Relaxed structures: P2/c MgWO4(010) on Ibam Ba2ZnAs2(010)

2 cells of MgWO4(010) on 1 of Ba2ZnAs2(010), with [10-1] along [001]; the film is strained by +3.2% and −4.6% in the plane and +1.0% along its normal. The learned potential PET-MAD placed the film on the substrate, for up to three pairs of terminations. DFT then relaxed up to 6 Å on each side of the interface, with the rest of the substrate held and the rest of the film rigid, and the same atoms of each slab alone.

The interface (16 As, 16 Ba, 16 Mg, 64 O, 16 W and 8 Zn atoms), relaxed in r2SCAN+rVV10:
136
Lattice="6.543 0 0 0 6.8807 0 0 0 61.44" pbc="T T F"
Ba 3.272 1.462 6.887
Ba 6.541 5.43 6.885
As 0 2.061 7.336
As 3.267 4.833 7.336
Zn 1.639 3.448 8.781
Zn 4.907 3.45 8.783
As 3.272 2.05 10.167
As 0 4.838 10.169
Ba 0 1.338 10.624
Ba 3.27 5.554 10.626
Ba 3.272 2.097 13.57
Ba 0 4.784 13.57
As 0 1.385 13.994
As 3.272 5.495 13.994
Zn 1.636 0 15.439
Zn 4.907 0 15.439
As 3.272 1.385 16.885
As 0 5.495 16.885
Ba 0 2.097 17.308
Ba 3.272 4.784 17.308
Ba 3.272 1.343 20.289
Ba 0 5.537 20.289
As 0 2.055 20.712
As 3.272 4.826 20.712
Zn 1.636 3.44 22.157
Zn 4.907 3.44 22.157
As 3.272 2.055 23.603
As 0 4.826 23.603
Ba 0 1.343 24.026
Ba 3.272 5.537 24.026
Ba 3.331 2.114 27.011
Ba 0.063 4.786 27.015
As 0.073 1.363 27.404
As 3.342 5.541 27.405
Zn 1.71 0.007 28.87
Zn 4.982 0.019 28.853
As 3.353 1.466 30.3
As 0.077 5.443 30.303
Ba 0.078 2.034 30.685
Ba 3.36 4.873 30.685
O 0.392 0.492 33.05
O 6.431 3.209 33.095
O 3.609 3.703 33.094
O 3.102 6.419 33.05
Mg 3.322 1.597 33.284
Mg 0.164 5.313 33.283
W 0.088 1.816 34.204
W 3.407 5.094 34.204
O 4.845 1.386 34.618
O 5.191 5.527 34.62
O 1.901 2.099 34.669
O 1.593 4.813 34.667
O 0.24 0.4 35.831
O 3.254 6.514 35.831
O 6.506 3.093 35.876
O 3.531 3.821 35.876
W 5.018 0.017 36.316
W 1.747 3.458 36.337
Mg 1.747 0.018 37.114
Mg 5.019 3.458 37.162
O 4.677 1.403 37.404
O 2.083 2.067 37.421
O 1.412 4.849 37.421
O 5.361 5.513 37.404
O 0.435 0.354 38.794
O 6.331 3.121 38.793
O 3.707 3.795 38.794
O 3.059 6.561 38.793
Mg 3.384 1.737 39.091
Mg 0.112 5.178 39.091
W 0.111 1.738 39.888
W 3.382 5.178 39.888
O 4.885 1.384 40.389
O 1.88 2.088 40.388
O 1.614 4.825 40.389
O 5.152 5.529 40.388
O 0.244 0.365 41.556
O 6.52 3.103 41.554
O 3.515 3.806 41.556
O 3.249 6.543 41.554
W 5.018 0.017 42.056
W 1.746 3.457 42.056
Mg 1.748 0.017 42.854
Mg 5.019 3.457 42.854
O 4.692 1.4 43.149
O 1.421 4.841 43.149
O 2.07 2.074 43.15
O 5.342 5.514 43.15
O 0.435 0.354 44.503
O 6.331 3.121 44.502
O 3.707 3.795 44.503
O 3.059 6.561 44.502
Mg 3.384 1.737 44.801
Mg 0.112 5.178 44.801
W 0.111 1.738 45.597
W 3.382 5.178 45.597
O 4.885 1.384 46.099
O 1.88 2.088 46.097
O 1.614 4.825 46.099
O 5.152 5.529 46.097
O 0.244 0.365 47.265
O 6.52 3.103 47.263
O 3.515 3.806 47.265
O 3.249 6.543 47.263
W 5.018 0.017 47.765
W 1.746 3.457 47.765
Mg 1.748 0.017 48.563
Mg 5.019 3.457 48.563
O 4.692 1.4 48.858
O 2.07 2.074 48.86
O 1.421 4.841 48.858
O 5.342 5.514 48.86
O 0.444 0.343 50.214
O 6.32 3.132 50.213
O 3.716 3.783 50.214
O 3.048 6.572 50.213
Mg 3.383 1.736 50.521
Mg 0.112 5.177 50.521
W 0.11 1.738 51.288
W 3.382 5.178 51.288
O 4.893 1.391 51.811
O 1.871 2.082 51.81
O 1.622 4.831 51.811
O 5.143 5.523 51.81
O 0.232 0.348 52.968
O 6.532 3.123 52.966
O 3.503 3.788 52.968
O 3.261 6.563 52.966
W 5.019 0.013 53.529
W 1.747 3.454 53.529
Mg 1.747 0.016 54.086
Mg 5.018 3.456 54.086
O 4.823 1.44 54.581
O 1.941 2.027 54.583
O 1.551 4.881 54.581
O 5.212 5.468 54.583

The strained slab of P2/c MgWO4(010) alone (16 Mg, 64 O and 16 W atoms), relaxed in r2SCAN+rVV10:
96
Lattice="6.543 0 0 0 6.8807 0 0 0 34.56" pbc="T T F"
O 0.328 0.324 6.519
O 6.462 3.161 6.519
O 3.6 3.764 6.519
O 3.191 6.602 6.519
Mg 3.395 1.743 6.997
Mg 0.124 5.183 6.997
W 0.124 1.743 7.58
W 3.395 5.183 7.58
O 4.904 1.409 8.131
O 1.887 2.077 8.131
O 1.632 4.849 8.131
O 5.159 5.518 8.131
O 0.252 0.378 9.288
O 6.537 3.108 9.288
O 3.523 3.818 9.288
O 3.266 6.549 9.288
W 5.03 0.023 9.802
W 1.759 3.464 9.802
Mg 1.759 0.024 10.581
Mg 5.03 3.464 10.581
O 4.696 1.416 10.88
O 2.093 2.072 10.88
O 1.424 4.856 10.88
O 5.365 5.512 10.88
O 0.446 0.361 12.247
O 6.342 3.127 12.246
O 3.718 3.801 12.247
O 3.071 6.568 12.246
Mg 3.395 1.744 12.545
Mg 0.123 5.184 12.545
W 0.122 1.744 13.341
W 3.394 5.184 13.341
O 4.896 1.391 13.842
O 1.891 2.095 13.841
O 1.625 4.831 13.842
O 5.163 5.535 13.841
O 0.255 0.372 15.009
O 6.532 3.109 15.007
O 3.527 3.812 15.009
O 3.26 6.55 15.007
W 5.029 0.023 15.509
W 1.758 3.463 15.509
Mg 1.759 0.023 16.307
Mg 5.03 3.464 16.307
O 4.704 1.407 16.602
O 2.081 2.08 16.604
O 1.432 4.847 16.602
O 5.353 5.521 16.604
O 0.446 0.361 17.956
O 6.342 3.127 17.956
O 3.718 3.801 17.956
O 3.071 6.568 17.956
Mg 3.395 1.744 18.254
Mg 0.123 5.184 18.254
W 0.122 1.744 19.05
W 3.394 5.184 19.05
O 4.896 1.391 19.552
O 1.891 2.095 19.55
O 1.625 4.831 19.552
O 5.163 5.535 19.55
O 0.255 0.372 20.718
O 6.532 3.109 20.717
O 3.527 3.812 20.718
O 3.26 6.55 20.717
W 5.029 0.023 21.218
W 1.758 3.463 21.218
Mg 1.759 0.023 22.016
Mg 5.03 3.464 22.016
O 4.704 1.407 22.312
O 2.081 2.08 22.313
O 1.432 4.847 22.312
O 5.353 5.521 22.313
O 0.455 0.349 23.667
O 6.331 3.138 23.666
O 3.727 3.789 23.667
O 3.059 6.578 23.666
Mg 3.394 1.743 23.975
Mg 0.123 5.183 23.975
W 0.122 1.744 24.741
W 3.393 5.184 24.741
O 4.905 1.397 25.265
O 1.883 2.089 25.264
O 1.633 4.838 25.265
O 5.154 5.529 25.264
O 0.243 0.354 26.421
O 0.001 3.129 26.42
O 3.514 3.795 26.421
O 3.272 6.57 26.42
W 5.03 0.02 26.982
W 1.758 3.46 26.982
Mg 1.758 0.022 27.539
Mg 5.029 3.462 27.539
O 4.834 1.447 28.035
O 1.952 2.034 28.036
O 1.562 4.887 28.035
O 5.223 5.474 28.036
